Relaxed surfaces of FeB (Pnma)

Miller indices refer to the conventional cell with roughly a = 5.5 Å, b = 3.0 Å, c = 4.1 Å. A slab's termination, or an adsorbate's site, needn't be the most stable one. Unless it was free, the lattice is the bulk crystal's, which may come from another functional.

A (210) slab (32 B and 32 Fe atoms), relaxed in RPBE:
64
Lattice="4.049 0 0 0.0051 16.11 0 0 0 20.8908" pbc="T T F"
B 2.552 3.277 7.137
B 3.526 7.304 7.097
B 2.555 11.332 7.137
B 3.529 15.359 7.097
Fe 3.537 1.32 7.317
Fe 2.511 5.386 7.337
Fe 3.54 9.375 7.317
Fe 2.513 13.441 7.337
B 0.469 5.93 7.542
B 0.472 13.985 7.542
B 1.539 1.92 7.608
B 1.542 9.975 7.608
Fe 0.512 3.765 7.696
Fe 1.53 7.779 7.655
Fe 0.515 11.82 7.696
Fe 1.533 15.834 7.655
B 3.613 5.151 9.045
B 3.615 13.206 9.045
B 2.489 1.111 9.055
B 2.491 9.166 9.055
Fe 3.541 7.254 9.232
Fe 3.543 15.309 9.232
Fe 2.52 3.267 9.275
Fe 2.522 11.322 9.275
Fe 1.544 5.665 9.628
Fe 1.546 13.72 9.628
Fe 0.532 1.666 9.703
Fe 0.535 9.721 9.703
B 0.482 3.789 9.785
B 1.544 7.824 9.803
B 0.484 11.844 9.785
B 1.546 15.879 9.803
B 3.575 2.979 11.106
B 2.515 6.999 11.088
B 3.578 11.034 11.106
B 2.518 15.054 11.088
Fe 3.524 5.101 11.188
Fe 3.527 13.156 11.188
Fe 2.513 1.102 11.262
Fe 2.516 9.157 11.262
Fe 1.537 3.501 11.616
Fe 1.539 11.556 11.616
Fe 0.519 7.568 11.659
Fe 0.521 15.623 11.659
B 0.444 1.617 11.846
B 1.568 5.657 11.836
B 0.446 9.672 11.846
B 1.57 13.712 11.836
Fe 3.544 3.003 13.195
Fe 2.529 7.044 13.236
Fe 3.547 11.058 13.195
Fe 2.532 15.099 13.236
B 3.587 0.837 13.349
B 2.517 4.848 13.283
B 3.59 8.892 13.349
B 2.52 12.903 13.283
Fe 1.546 1.382 13.554
Fe 0.519 5.448 13.574
Fe 1.548 9.437 13.554
Fe 0.522 13.503 13.574
B 1.504 3.49 13.754
B 0.533 7.519 13.794
B 1.507 11.545 13.754
B 0.536 15.574 13.794

A (210) slab with CO2H added as an adsorbate (64 B, 1 C, 64 Fe, 1 H and 2 O atoms, net moment 2.5 μB), relaxed in RPBE with the first 64 atoms held:
132
Lattice="8.0981 0 0 0.0051 16.11 0 0 0 20.8908" pbc="T T F"
B 3.526 7.304 5.847
B 7.575 7.304 5.847
B 3.529 15.359 5.847
B 7.578 15.359 5.847
B 2.552 3.277 5.887
B 6.601 3.277 5.887
B 2.555 11.332 5.887
B 6.604 11.332 5.887
Fe 3.537 1.32 6.067
Fe 7.586 1.32 6.067
Fe 2.511 5.386 6.087
Fe 6.56 5.386 6.087
Fe 3.54 9.375 6.067
Fe 7.589 9.375 6.067
Fe 2.513 13.441 6.087
Fe 6.562 13.441 6.087
B 0.469 5.93 6.292
B 4.519 5.93 6.292
B 0.472 13.985 6.292
B 4.521 13.985 6.292
B 1.539 1.92 6.358
B 5.588 1.92 6.358
Fe 0.512 3.765 6.446
Fe 4.561 3.765 6.446
Fe 1.53 7.779 6.405
Fe 5.579 7.779 6.405
B 1.542 9.975 6.358
B 5.591 9.975 6.358
Fe 0.515 11.82 6.446
Fe 4.564 11.82 6.446
Fe 1.533 15.834 6.405
Fe 5.582 15.834 6.405
B 2.489 1.111 7.805
B 6.538 1.111 7.805
B 3.613 5.151 7.795
B 7.662 5.151 7.795
B 2.491 9.166 7.805
B 6.54 9.166 7.805
B 3.615 13.206 7.795
B 7.664 13.206 7.795
Fe 2.52 3.267 8.025
Fe 6.569 3.267 8.025
Fe 3.541 7.254 7.982
Fe 7.59 7.254 7.982
Fe 2.522 11.322 8.025
Fe 6.571 11.322 8.025
Fe 3.543 15.309 7.982
Fe 7.592 15.309 7.982
Fe 1.544 5.665 8.378
Fe 5.593 5.665 8.378
Fe 1.546 13.72 8.378
Fe 5.595 13.72 8.378
Fe 0.532 1.666 8.453
Fe 4.582 1.666 8.453
B 0.482 3.789 8.535
B 4.531 3.789 8.535
Fe 0.535 9.721 8.453
Fe 4.584 9.721 8.453
B 0.484 11.844 8.535
B 4.533 11.844 8.535
B 1.544 7.824 8.553
B 5.593 7.824 8.553
B 1.546 15.879 8.553
B 5.595 15.879 8.553
B 2.517 7 9.837
B 6.566 6.999 9.837
B 7.622 11.032 9.842
B 2.522 15.06 9.83
B 6.572 15.058 9.841
B 3.575 2.98 9.856
B 7.625 2.978 9.856
Fe 3.526 5.102 9.936
Fe 7.574 5.101 9.937
B 3.576 11.033 9.858
Fe 3.521 13.149 9.937
Fe 7.588 13.158 9.943
Fe 2.516 1.104 10.007
Fe 6.561 1.103 10.012
Fe 2.517 9.164 10.009
Fe 6.566 9.158 10.009
Fe 1.536 3.5 10.365
Fe 5.587 3.5 10.366
Fe 0.522 7.569 10.408
Fe 4.569 7.57 10.406
Fe 1.522 11.557 10.422
Fe 5.596 11.567 10.357
Fe 0.531 15.607 10.416
Fe 4.571 15.626 10.403
B 0.445 1.608 10.592
B 4.493 1.619 10.594
B 1.569 5.656 10.584
B 5.618 5.656 10.584
B 0.446 9.673 10.593
B 4.501 9.673 10.591
B 1.578 13.712 10.577
B 5.624 13.712 10.58
Fe 3.545 3.002 11.944
Fe 7.597 3.001 11.944
Fe 7.563 11.037 11.938
Fe 3.562 11.056 11.935
B 2.52 4.847 12.034
B 6.569 4.848 12.033
Fe 2.534 7.041 11.98
Fe 6.578 7.043 11.988
B 2.521 12.913 11.954
Fe 2.561 15.107 11.976
Fe 6.561 15.109 11.967
B 3.591 0.843 12.105
B 7.643 0.825 12.089
B 3.591 8.894 12.091
B 7.637 8.885 12.101
B 6.586 12.924 12.063
Fe 1.545 1.378 12.3
Fe 5.599 1.39 12.299
Fe 0.521 5.449 12.322
Fe 4.57 5.446 12.32
Fe 1.547 9.437 12.282
Fe 5.598 9.44 12.302
Fe 0.506 13.523 12.317
Fe 4.572 13.496 12.297
B 1.506 3.488 12.502
B 5.555 3.493 12.506
B 0.544 7.522 12.541
B 4.58 7.517 12.54
B 5.538 11.56 12.501
B 0.523 15.548 12.531
B 4.593 15.577 12.534
B 1.62 11.559 12.8
C 0.71 12.967 14.109
O 1.379 11.849 14.276
H 7.897 14.303 15.034
O 0.273 13.479 15.259

A (210) slab with CO2H added as an adsorbate (64 B, 1 C, 64 Fe, 1 H and 2 O atoms, net moment 0.8 μB), relaxed in RPBE with the first 64 atoms held:
132
Lattice="8.0981 0 0 0.0051 16.11 0 0 0 20.8908" pbc="T T F"
B 3.526 7.304 5.847
B 7.575 7.304 5.847
B 3.529 15.359 5.847
B 7.578 15.359 5.847
B 2.552 3.277 5.887
B 6.601 3.277 5.887
B 2.555 11.332 5.887
B 6.604 11.332 5.887
Fe 3.537 1.32 6.067
Fe 7.586 1.32 6.067
Fe 2.511 5.386 6.087
Fe 6.56 5.386 6.087
Fe 3.54 9.375 6.067
Fe 7.589 9.375 6.067
Fe 2.513 13.441 6.087
Fe 6.562 13.441 6.087
B 0.469 5.93 6.292
B 4.519 5.93 6.292
B 0.472 13.985 6.292
B 4.521 13.985 6.292
B 1.539 1.92 6.358
B 5.588 1.92 6.358
Fe 0.512 3.765 6.446
Fe 4.561 3.765 6.446
Fe 1.53 7.779 6.405
Fe 5.579 7.779 6.405
B 1.542 9.975 6.358
B 5.591 9.975 6.358
Fe 0.515 11.82 6.446
Fe 4.564 11.82 6.446
Fe 1.533 15.834 6.405
Fe 5.582 15.834 6.405
B 2.489 1.111 7.805
B 6.538 1.111 7.805
B 3.613 5.151 7.795
B 7.662 5.151 7.795
B 2.491 9.166 7.805
B 6.54 9.166 7.805
B 3.615 13.206 7.795
B 7.664 13.206 7.795
Fe 2.52 3.267 8.025
Fe 6.569 3.267 8.025
Fe 3.541 7.254 7.982
Fe 7.59 7.254 7.982
Fe 2.522 11.322 8.025
Fe 6.571 11.322 8.025
Fe 3.543 15.309 7.982
Fe 7.592 15.309 7.982
Fe 1.544 5.665 8.378
Fe 5.593 5.665 8.378
Fe 1.546 13.72 8.378
Fe 5.595 13.72 8.378
Fe 0.532 1.666 8.453
Fe 4.582 1.666 8.453
B 0.482 3.789 8.535
B 4.531 3.789 8.535
Fe 0.535 9.721 8.453
Fe 4.584 9.721 8.453
B 0.484 11.844 8.535
B 4.533 11.844 8.535
B 1.544 7.824 8.553
B 5.593 7.824 8.553
B 1.546 15.879 8.553
B 5.595 15.879 8.553
B 3.57 2.975 9.85
B 7.638 2.966 9.847
B 2.52 7.008 9.833
B 6.569 7 9.835
B 2.515 15.049 9.83
B 6.566 15.05 9.838
Fe 3.527 5.098 9.939
Fe 7.576 5.089 9.929
B 3.577 11.035 9.855
B 7.627 11.035 9.854
Fe 3.526 13.153 9.936
Fe 7.574 13.154 9.934
Fe 2.507 1.104 10.031
Fe 6.571 1.097 10.009
Fe 2.517 9.161 10.01
Fe 6.567 9.162 10.009
Fe 5.597 3.501 10.352
Fe 0.519 7.57 10.404
Fe 4.573 7.578 10.404
Fe 1.537 11.553 10.365
Fe 5.589 11.555 10.364
Fe 0.523 15.618 10.412
Fe 4.568 15.617 10.402
Fe 1.533 3.493 10.46
B 0.466 1.61 10.619
B 4.494 1.613 10.582
B 1.576 5.664 10.57
B 5.62 5.66 10.581
B 0.448 9.672 10.594
B 4.498 9.675 10.594
B 1.569 13.702 10.576
B 5.617 13.707 10.585
Fe 3.586 3.017 11.925
Fe 7.572 3.01 11.931
Fe 3.548 11.056 11.943
Fe 7.595 11.055 11.944
B 3.603 0.82 12.048
B 7.625 0.808 12.046
B 2.541 4.899 11.985
B 6.571 4.867 12.027
Fe 2.538 7.063 11.977
Fe 6.578 7.056 11.982
B 2.522 12.894 12.034
B 6.569 12.901 12.033
Fe 2.535 15.072 11.976
Fe 6.572 15.084 11.975
B 3.592 8.903 12.103
B 7.639 8.897 12.099
Fe 5.599 1.39 12.287
Fe 0.515 5.489 12.273
Fe 4.58 5.467 12.322
Fe 1.549 9.442 12.3
Fe 5.598 9.441 12.299
Fe 0.524 13.484 12.314
Fe 4.569 13.495 12.325
Fe 1.537 1.297 12.399
B 5.557 3.505 12.503
B 0.536 7.526 12.542
B 4.585 7.529 12.542
B 1.507 11.542 12.506
B 5.556 11.543 12.504
B 0.51 15.53 12.536
B 4.592 15.568 12.534
B 1.56 3.632 12.73
C 1.684 3.078 14.223
O 1.578 1.84 14.43
H 1.982 4.779 14.995
O 1.912 3.853 15.302

A (210) slab with CO2H added as an adsorbate (64 B, 1 C, 64 Fe, 1 H and 2 O atoms, net moment 0.2 μB), relaxed in RPBE with the first 64 atoms held:
132
Lattice="8.0981 0 0 0.0051 16.11 0 0 0 20.8908" pbc="T T F"
B 3.526 7.304 5.847
B 7.575 7.304 5.847
B 3.529 15.359 5.847
B 7.578 15.359 5.847
B 2.552 3.277 5.887
B 6.601 3.277 5.887
B 2.555 11.332 5.887
B 6.604 11.332 5.887
Fe 3.537 1.32 6.067
Fe 7.586 1.32 6.067
Fe 2.511 5.386 6.087
Fe 6.56 5.386 6.087
Fe 3.54 9.375 6.067
Fe 7.589 9.375 6.067
Fe 2.513 13.441 6.087
Fe 6.562 13.441 6.087
B 0.469 5.93 6.292
B 4.519 5.93 6.292
B 0.472 13.985 6.292
B 4.521 13.985 6.292
B 1.539 1.92 6.358
B 5.588 1.92 6.358
Fe 0.512 3.765 6.446
Fe 4.561 3.765 6.446
Fe 1.53 7.779 6.405
Fe 5.579 7.779 6.405
B 1.542 9.975 6.358
B 5.591 9.975 6.358
Fe 0.515 11.82 6.446
Fe 4.564 11.82 6.446
Fe 1.533 15.834 6.405
Fe 5.582 15.834 6.405
B 2.489 1.111 7.805
B 6.538 1.111 7.805
B 3.613 5.151 7.795
B 7.662 5.151 7.795
B 2.491 9.166 7.805
B 6.54 9.166 7.805
B 3.615 13.206 7.795
B 7.664 13.206 7.795
Fe 2.52 3.267 8.025
Fe 6.569 3.267 8.025
Fe 3.541 7.254 7.982
Fe 7.59 7.254 7.982
Fe 2.522 11.322 8.025
Fe 6.571 11.322 8.025
Fe 3.543 15.309 7.982
Fe 7.592 15.309 7.982
Fe 1.544 5.665 8.378
Fe 5.593 5.665 8.378
Fe 1.546 13.72 8.378
Fe 5.595 13.72 8.378
Fe 0.532 1.666 8.453
Fe 4.582 1.666 8.453
B 0.482 3.789 8.535
B 4.531 3.789 8.535
Fe 0.535 9.721 8.453
Fe 4.584 9.721 8.453
B 0.484 11.844 8.535
B 4.533 11.844 8.535
B 1.544 7.824 8.553
B 5.593 7.824 8.553
B 1.546 15.879 8.553
B 5.595 15.879 8.553
B 3.579 2.972 9.842
B 2.518 6.999 9.833
B 6.56 7 9.833
B 2.52 15.052 9.837
B 6.57 15.051 9.835
B 7.622 2.976 9.858
Fe 7.571 5.094 9.936
B 3.576 11.035 9.854
B 7.626 11.035 9.855
Fe 3.527 13.156 9.937
Fe 7.577 13.154 9.936
Fe 2.516 1.099 10.008
Fe 6.568 1.104 10.004
Fe 3.534 5.093 9.967
Fe 2.513 9.16 10.008
Fe 6.564 9.161 10.008
Fe 1.544 3.499 10.35
Fe 5.576 3.498 10.446
Fe 0.516 7.573 10.401
Fe 4.564 7.576 10.411
Fe 1.54 11.556 10.365
Fe 5.588 11.556 10.365
Fe 0.523 15.619 10.403
Fe 4.577 15.618 10.406
B 0.451 1.61 10.587
B 4.499 1.608 10.589
B 1.564 5.658 10.579
B 5.605 5.661 10.593
B 0.447 9.674 10.594
B 4.492 9.676 10.592
B 1.572 13.709 10.583
B 5.621 13.708 10.582
Fe 3.507 2.967 11.918
Fe 7.628 2.986 11.936
B 6.578 4.848 11.939
Fe 3.546 11.064 11.944
Fe 7.595 11.06 11.941
B 2.509 4.854 12.001
Fe 2.517 7.063 11.982
Fe 6.583 7.062 11.969
B 2.522 12.904 12.037
B 6.572 12.899 12.035
Fe 2.535 15.09 11.983
Fe 6.589 15.082 11.978
B 3.591 0.818 12.092
B 7.646 0.822 12.084
B 3.583 8.911 12.096
B 7.636 8.903 12.105
Fe 5.602 1.333 12.276
Fe 1.553 1.375 12.299
Fe 0.516 5.456 12.311
Fe 1.544 9.443 12.302
Fe 5.598 9.444 12.297
Fe 0.524 13.496 12.319
Fe 4.574 13.496 12.321
Fe 4.561 5.501 12.383
B 1.497 3.499 12.5
B 0.523 7.524 12.544
B 4.579 7.552 12.536
B 1.506 11.547 12.504
B 5.556 11.546 12.504
B 0.542 15.563 12.539
B 4.592 15.558 12.542
B 5.681 3.464 12.727
C 5.255 3.842 14.217
O 4.76 4.989 14.415
O 5.377 2.987 15.249
H 5.011 3.431 16.044

A (210) slab with CO2H added as an adsorbate (64 B, 1 C, 64 Fe, 1 H and 2 O atoms, net moment 0.7 μB), relaxed in RPBE with the first 64 atoms held:
132
Lattice="8.0981 0 0 0.0051 16.11 0 0 0 20.8908" pbc="T T F"
B 3.526 7.304 5.847
B 7.575 7.304 5.847
B 3.529 15.359 5.847
B 7.578 15.359 5.847
B 2.552 3.277 5.887
B 6.601 3.277 5.887
B 2.555 11.332 5.887
B 6.604 11.332 5.887
Fe 3.537 1.32 6.067
Fe 7.586 1.32 6.067
Fe 2.511 5.386 6.087
Fe 6.56 5.386 6.087
Fe 3.54 9.375 6.067
Fe 7.589 9.375 6.067
Fe 2.513 13.441 6.087
Fe 6.562 13.441 6.087
B 0.469 5.93 6.292
B 4.519 5.93 6.292
B 0.472 13.985 6.292
B 4.521 13.985 6.292
B 1.539 1.92 6.358
B 5.588 1.92 6.358
Fe 0.512 3.765 6.446
Fe 4.561 3.765 6.446
Fe 1.53 7.779 6.405
Fe 5.579 7.779 6.405
B 1.542 9.975 6.358
B 5.591 9.975 6.358
Fe 0.515 11.82 6.446
Fe 4.564 11.82 6.446
Fe 1.533 15.834 6.405
Fe 5.582 15.834 6.405
B 2.489 1.111 7.805
B 6.538 1.111 7.805
B 3.613 5.151 7.795
B 7.662 5.151 7.795
B 2.491 9.166 7.805
B 6.54 9.166 7.805
B 3.615 13.206 7.795
B 7.664 13.206 7.795
Fe 2.52 3.267 8.025
Fe 6.569 3.267 8.025
Fe 3.541 7.254 7.982
Fe 7.59 7.254 7.982
Fe 2.522 11.322 8.025
Fe 6.571 11.322 8.025
Fe 3.543 15.309 7.982
Fe 7.592 15.309 7.982
Fe 1.544 5.665 8.378
Fe 5.593 5.665 8.378
Fe 1.546 13.72 8.378
Fe 5.595 13.72 8.378
Fe 0.532 1.666 8.453
Fe 4.582 1.666 8.453
B 0.482 3.789 8.535
B 4.531 3.789 8.535
Fe 0.535 9.721 8.453
Fe 4.584 9.721 8.453
B 0.484 11.844 8.535
B 4.533 11.844 8.535
B 1.544 7.824 8.553
B 5.593 7.824 8.553
B 1.546 15.879 8.553
B 5.595 15.879 8.553
B 2.518 6.997 9.835
B 6.566 6.998 9.837
B 7.625 11.027 9.841
B 2.512 15.049 9.836
B 6.57 15.053 9.833
B 3.575 2.979 9.855
B 7.623 2.98 9.854
Fe 3.525 5.1 9.937
Fe 7.574 5.101 9.937
B 3.578 11.03 9.851
Fe 3.519 13.144 9.944
Fe 2.514 1.104 10.007
Fe 6.561 1.104 10.007
Fe 2.52 9.161 10.004
Fe 6.566 9.154 10.008
Fe 7.589 13.145 9.972
Fe 5.594 11.559 10.35
Fe 1.537 3.501 10.365
Fe 5.587 3.501 10.365
Fe 0.524 7.564 10.407
Fe 4.57 7.566 10.406
Fe 1.531 11.552 10.421
Fe 0.52 15.623 10.409
Fe 4.568 15.626 10.401
B 0.441 1.619 10.592
B 4.494 1.619 10.594
B 1.569 5.655 10.583
B 5.618 5.656 10.585
B 0.448 9.667 10.589
B 4.503 9.668 10.586
B 1.566 13.708 10.61
B 5.621 13.715 10.579
Fe 3.545 3.006 11.941
Fe 7.594 3.009 11.944
Fe 7.576 11.041 11.921
Fe 3.564 11.056 11.922
B 2.52 4.847 12.034
B 6.569 4.851 12.036
Fe 2.536 7.037 11.981
Fe 6.58 7.043 11.986
B 2.525 12.903 11.991
B 6.576 12.909 12.014
Fe 2.541 15.114 11.977
Fe 6.571 15.12 11.978
B 3.584 0.846 12.105
B 7.631 0.851 12.1
B 3.596 8.892 12.088
B 7.64 8.889 12.102
Fe 1.545 1.388 12.295
Fe 5.592 1.388 12.3
Fe 0.522 5.448 12.321
Fe 4.571 5.447 12.322
Fe 1.552 9.407 12.266
Fe 5.602 9.441 12.296
Fe 4.575 13.506 12.306
Fe 0.515 13.518 12.389
B 1.505 3.493 12.503
B 5.554 3.494 12.504
B 0.54 7.517 12.542
B 4.587 7.519 12.54
B 5.552 11.558 12.496
B 0.539 15.597 12.513
B 4.58 15.579 12.541
B 1.596 11.563 12.802
O 1.603 11.476 14.316
O 0.449 13.413 14.45
C 1.005 12.428 14.976
H 1.012 12.309 16.07

A (210) slab (64 B and 64 Fe atoms), relaxed in RPBE with the first 64 atoms held:
128
Lattice="8.0981 0 0 0.0051 16.11 0 0 0 20.8908" pbc="T T F"
B 3.526 7.304 5.847
B 7.575 7.304 5.847
B 3.529 15.359 5.847
B 7.578 15.359 5.847
B 2.552 3.277 5.887
B 6.601 3.277 5.887
B 2.555 11.332 5.887
B 6.604 11.332 5.887
Fe 3.537 1.32 6.067
Fe 7.586 1.32 6.067
Fe 2.511 5.386 6.087
Fe 6.56 5.386 6.087
Fe 3.54 9.375 6.067
Fe 7.589 9.375 6.067
Fe 2.513 13.441 6.087
Fe 6.562 13.441 6.087
B 0.469 5.93 6.292
B 4.519 5.93 6.292
B 0.472 13.985 6.292
B 4.521 13.985 6.292
B 1.539 1.92 6.358
B 5.588 1.92 6.358
Fe 0.512 3.765 6.446
Fe 4.561 3.765 6.446
Fe 1.53 7.779 6.405
Fe 5.579 7.779 6.405
B 1.542 9.975 6.358
B 5.591 9.975 6.358
Fe 0.515 11.82 6.446
Fe 4.564 11.82 6.446
Fe 1.533 15.834 6.405
Fe 5.582 15.834 6.405
B 2.489 1.111 7.805
B 6.538 1.111 7.805
B 3.613 5.151 7.795
B 7.662 5.151 7.795
B 2.491 9.166 7.805
B 6.54 9.166 7.805
B 3.615 13.206 7.795
B 7.664 13.206 7.795
Fe 2.52 3.267 8.025
Fe 6.569 3.267 8.025
Fe 3.541 7.254 7.982
Fe 7.59 7.254 7.982
Fe 2.522 11.322 8.025
Fe 6.571 11.322 8.025
Fe 3.543 15.309 7.982
Fe 7.592 15.309 7.982
Fe 1.544 5.665 8.378
Fe 5.593 5.665 8.378
Fe 1.546 13.72 8.378
Fe 5.595 13.72 8.378
Fe 0.532 1.666 8.453
Fe 4.582 1.666 8.453
B 0.482 3.789 8.535
B 4.531 3.789 8.535
Fe 0.535 9.721 8.453
Fe 4.584 9.721 8.453
B 0.484 11.844 8.535
B 4.533 11.844 8.535
B 1.544 7.824 8.553
B 5.593 7.824 8.553
B 1.546 15.879 8.553
B 5.595 15.879 8.553
B 2.516 6.999 9.837
B 6.565 6.999 9.838
B 2.518 15.054 9.837
B 6.567 15.055 9.838
B 3.575 2.979 9.856
B 7.624 2.979 9.856
Fe 3.525 5.101 9.937
Fe 7.574 5.102 9.938
B 3.578 11.034 9.856
B 7.627 11.034 9.856
Fe 3.529 13.157 9.938
Fe 7.578 13.158 9.938
Fe 2.513 1.102 10.012
Fe 6.562 1.103 10.012
Fe 2.516 9.158 10.012
Fe 6.565 9.157 10.012
Fe 1.537 3.502 10.366
Fe 5.586 3.501 10.366
Fe 0.518 7.568 10.408
Fe 4.567 7.568 10.408
Fe 1.538 11.557 10.365
Fe 5.589 11.556 10.366
Fe 0.52 15.623 10.408
Fe 4.569 15.623 10.407
B 0.444 1.617 10.597
B 4.493 1.617 10.597
B 1.569 5.656 10.586
B 5.618 5.657 10.586
B 0.447 9.672 10.597
B 4.496 9.672 10.597
B 1.571 13.711 10.585
B 5.621 13.711 10.586
Fe 3.544 3.002 11.945
Fe 7.593 3.002 11.946
Fe 3.548 11.058 11.945
Fe 7.597 11.059 11.947
B 2.518 4.848 12.034
B 6.567 4.848 12.034
Fe 2.53 7.043 11.985
Fe 6.579 7.043 11.986
B 2.519 12.902 12.031
B 6.569 12.903 12.034
Fe 2.532 15.097 11.984
Fe 6.581 15.097 11.986
B 3.588 0.836 12.099
B 7.637 0.836 12.1
B 3.591 8.892 12.098
B 7.639 8.892 12.1
Fe 1.546 1.381 12.305
Fe 5.595 1.382 12.305
Fe 0.52 5.447 12.322
Fe 4.569 5.447 12.323
Fe 1.55 9.437 12.305
Fe 5.598 9.438 12.305
Fe 0.521 13.502 12.32
Fe 4.569 13.5 12.322
B 1.505 3.49 12.504
B 5.554 3.49 12.505
B 0.535 7.518 12.543
B 4.583 7.518 12.543
B 1.509 11.544 12.504
B 5.556 11.546 12.505
B 0.536 15.572 12.544
B 4.585 15.572 12.542
